Relaxed crystal structures

AcCuO2 (R-3m), relaxed in r2SCAN:
{"group": "R-3m", "cell": {"a": 4.026, "c": 16.9}, "sites": [["Cu", "3a", 0, 0, 0], ["Ac", "3b", 0, 0, 0.5], ["O", "6c", 0, 0, 0.1061]]}

CuScSe2 (P3m1), relaxed in PBEsol:
{"group": "P3m1", "cell": {"a": 3.884, "c": 6.195}, "sites": [["Sc", "1a", 0, 0, 0], ["Cu", "1b", "1/3", "2/3", 0.3867], ["Se", "1b", "1/3", "2/3", 0.7699], ["Se", "1c", "2/3", "1/3", 0.2603]]}

LaCuS2 (P3m1), relaxed in PBEsol:
{"group": "P3m1", "cell": {"a": 4.04, "c": 6.16}, "sites": [["La", "1a", 0, 0, 0], ["Cu", "1b", "1/3", "2/3", 0.3862], ["S", "1b", "1/3", "2/3", 0.754], ["S", "1c", "2/3", "1/3", 0.285]]}
